Relaxed structures from a DFT study of a vacancy of As next to interstitial H in AlAs (F-43m)

They can include metastable forms, forms that only their symmetry keeps from distorting, and reference structures, such as a clean host or a free molecule. Many lattices were held, and may come from another functional. Learned potentials proposed many of the starting structures, and made any amorphous part.

A supercell with the defect (32 Al, 31 As and 1 H atoms, charge -2), relaxed in r2SCAN:
64
Lattice="0 0 11.3573 0 11.3574 0 -11.3574 0 0" pbc="T T T"
Al -5.693 0.03 0.003
Al -8.537 8.549 0.04
Al -11.326 11.342 0.049
As -1.337 4.378 1.303
As -4.131 7.184 1.296
As -9.914 1.446 1.443
As -4.238 1.456 1.406
As -7.063 4.287 1.395
As -7.082 9.96 1.447
As -9.908 7.102 1.47
As -1.421 9.977 1.485
Al -5.67 2.854 2.829
Al -0.012 2.892 2.802
Al -8.497 5.682 2.846
Al -2.8 5.714 2.767
Al -5.62 8.515 2.803
Al -2.844 0.022 2.867
Al -11.355 8.516 2.868
Al -8.533 11.347 2.879
As -4.232 4.284 4.215
As -7.09 1.421 4.267
As -1.387 1.404 4.261
As -9.924 4.255 4.259
As -7.106 7.127 4.254
As -1.423 7.089 4.285
As -9.952 9.926 4.314
As -4.258 9.937 4.281
Al -2.849 2.799 5.628
Al -5.704 5.674 5.632
Al -8.54 2.806 5.693
Al -11.314 5.688 5.715
Al -2.802 8.557 5.733
Al -5.71 11.327 5.703
Al -8.622 8.441 5.776
Al -0.081 11.25 5.779
As -1.4 4.167 7.032
As -4.335 7.122 7.041
As -9.963 1.367 7.113
As -4.264 1.405 7.086
As -7.098 4.247 7.078
As -7.151 9.907 7.121
As -10.108 7.128 7.27
As -1.361 9.76 7.293
Al -2.868 5.639 8.291
Al -11.351 2.806 8.547
Al -5.677 2.833 8.506
Al -8.561 5.674 8.472
Al -2.832 11.303 8.486
Al -5.706 8.521 8.552
Al -8.62 11.256 8.578
H -1.741 6.715 8.766
Al -0.638 7.948 9.471
As -7.13 1.401 9.923
As -9.911 4.233 9.933
As -4.211 4.302 9.901
As -7.137 7.092 9.946
As -4.307 9.983 9.946
As -1.424 1.383 9.952
As -10.076 9.807 9.978
Al -11.302 5.935 11.121
Al -2.588 8.634 11.116
Al -8.504 2.847 11.349
Al -2.783 2.883 11.347
Al -5.629 5.735 11.337

A supercell with the defect (32 Al, 31 As and 1 H atoms, charge -2), relaxed in HSE06:
64
Lattice="0 0 11.3573 0 11.3574 0 -11.3574 0 0" pbc="T T T"
Al -5.694 0.031 0.005
Al -8.536 8.549 0.041
Al -11.325 11.341 0.049
As -1.335 4.382 1.301
As -4.126 7.19 1.29
As -9.915 1.446 1.444
As -4.237 1.456 1.406
As -7.061 4.288 1.394
As -7.082 9.96 1.449
As -9.907 7.1 1.469
As -1.421 9.976 1.484
Al -5.67 2.853 2.829
Al -0.014 2.894 2.801
Al -8.496 5.68 2.846
Al -2.801 5.716 2.764
Al -5.618 8.513 2.802
Al -2.845 0.021 2.867
Al -11.355 8.515 2.868
Al -8.534 11.347 2.88
As -4.232 4.285 4.212
As -7.091 1.421 4.267
As -1.387 1.403 4.26
As -9.924 4.256 4.26
As -7.108 7.128 4.254
As -1.424 7.089 4.286
As -9.953 9.925 4.316
As -4.258 9.936 4.282
Al -2.85 2.798 5.626
Al -5.706 5.673 5.629
Al -8.541 2.806 5.695
Al -11.314 5.689 5.718
Al -2.8 8.558 5.735
Al -5.711 11.327 5.703
Al -8.626 8.437 5.78
Al -0.083 11.249 5.78
As -1.401 4.166 7.03
As -4.338 7.122 7.037
As -9.964 1.366 7.113
As -4.263 1.403 7.087
As -7.098 4.247 7.078
As -7.153 9.906 7.12
As -10.121 7.133 7.282
As -1.353 9.754 7.299
Al -2.87 5.638 8.29
Al -11.353 2.805 8.547
Al -5.677 2.832 8.507
Al -8.565 5.675 8.47
Al -2.83 11.299 8.483
Al -5.707 8.519 8.551
Al -8.622 11.254 8.577
H -1.745 6.715 8.768
Al -0.627 7.955 9.478
As -7.132 1.399 9.922
As -9.911 4.231 9.933
As -4.211 4.3 9.901
As -7.138 7.091 9.945
As -4.309 9.984 9.943
As -1.424 1.381 9.952
As -10.078 9.802 9.976
Al -11.297 5.937 11.115
Al -2.584 8.641 11.109
Al -2.781 2.883 11.348
Al -5.626 5.737 11.337
Al -8.502 2.846 11.351

A supercell with the defect (32 Al, 31 As and 1 H atoms, charge -2), relaxed in PBEsol:
64
Lattice="0 0 11.3573 0 11.3574 0 -11.3574 0 0" pbc="T T T"
Al -5.696 0.03 0.007
Al -8.541 8.551 0.044
Al -11.324 11.339 0.057
As -1.335 4.395 1.291
As -4.112 7.195 1.28
As -9.916 1.451 1.45
As -4.238 1.455 1.409
As -7.064 4.292 1.393
As -9.923 7.096 1.457
As -7.085 9.96 1.454
As -1.425 9.958 1.477
Al -5.673 2.855 2.83
Al -0.022 2.906 2.799
Al -8.503 5.686 2.841
Al -2.806 5.711 2.765
Al -5.612 8.511 2.801
Al -2.847 0.011 2.863
Al -11.354 8.511 2.87
Al -8.535 11.35 2.885
As -4.235 4.284 4.218
As -7.09 1.423 4.271
As -1.383 1.395 4.253
As -9.928 4.266 4.263
As -7.116 7.133 4.256
As -1.428 7.084 4.289
As -9.955 9.926 4.319
As -4.253 9.93 4.29
Al -2.859 2.78 5.62
Al -5.713 5.674 5.632
Al -8.547 2.809 5.694
Al -11.329 5.683 5.728
Al -2.795 8.551 5.744
Al -5.714 11.321 5.707
Al -8.637 8.441 5.79
Al -0.087 11.246 5.781
As -1.407 4.142 7.028
As -4.34 7.122 7.043
As -9.965 1.365 7.112
As -4.261 1.389 7.097
As -7.107 4.251 7.084
As -7.154 9.9 7.127
As -10.147 7.14 7.309
As -1.331 9.734 7.32
Al -2.862 5.634 8.287
Al -5.673 2.835 8.508
Al -8.576 5.668 8.487
Al -2.83 11.283 8.499
Al -11.353 2.8 8.554
Al -5.704 8.517 8.562
Al -8.615 11.262 8.578
H -1.688 6.694 8.744
Al -0.592 8.002 9.37
As -7.131 1.405 9.924
As -4.206 4.302 9.904
As -1.427 1.373 9.958
As -9.939 4.243 9.952
As -7.146 7.09 9.95
As -10.078 9.809 9.965
As -4.3 9.965 9.966
Al -11.351 5.978 11.091
Al -2.538 8.605 11.074
Al -8.511 2.854 11.35
Al -5.624 5.739 11.34
Al -2.781 2.881 11.353

A supercell with the defect (32 Al, 31 As and 1 H atoms, charge -2), relaxed in RPBE:
64
Lattice="0 0 11.3573 0 11.3574 0 -11.3574 0 0" pbc="T T T"
Al -5.695 0.03 0.006
Al -8.541 8.551 0.043
Al -11.325 11.337 0.053
As -1.332 4.397 1.288
As -4.111 7.197 1.277
As -9.916 1.449 1.449
As -4.237 1.456 1.407
As -7.06 4.291 1.393
As -9.921 7.095 1.459
As -7.085 9.96 1.453
As -1.426 9.959 1.476
Al -5.673 2.854 2.83
Al -0.023 2.906 2.797
Al -8.501 5.682 2.842
Al -2.805 5.713 2.762
Al -5.612 8.509 2.798
Al -2.848 0.013 2.863
Al -11.355 8.511 2.869
Al -8.537 11.348 2.885
As -4.233 4.285 4.215
As -7.091 1.422 4.271
As -1.383 1.397 4.254
As -9.928 4.263 4.264
As -7.116 7.134 4.255
As -1.428 7.085 4.289
As -9.956 9.925 4.32
As -4.255 9.931 4.288
Al -2.857 2.786 5.623
Al -5.711 5.674 5.63
Al -8.546 2.807 5.696
Al -11.323 5.687 5.727
Al -2.796 8.556 5.742
Al -5.714 11.323 5.707
Al -8.637 8.438 5.789
Al -0.09 11.245 5.784
As -1.403 4.151 7.031
As -4.339 7.124 7.043
As -9.966 1.364 7.113
As -4.261 1.392 7.095
As -7.106 4.252 7.083
As -7.155 9.901 7.125
As -10.147 7.145 7.309
As -1.331 9.731 7.323
Al -2.862 5.639 8.291
Al -5.673 2.836 8.509
Al -8.577 5.671 8.481
Al -2.83 11.283 8.495
Al -11.351 2.803 8.556
Al -5.706 8.517 8.56
Al -8.62 11.258 8.579
H -1.71 6.701 8.757
Al -0.602 7.979 9.393
As -7.131 1.402 9.921
As -4.205 4.303 9.903
As -7.146 7.089 9.949
As -1.427 1.374 9.956
As -9.932 4.243 9.952
As -10.081 9.802 9.963
As -4.3 9.965 9.964
Al -11.343 5.977 11.09
Al -2.54 8.603 11.074
Al -5.623 5.74 11.339
Al -8.507 2.851 11.351
Al -2.78 2.883 11.351
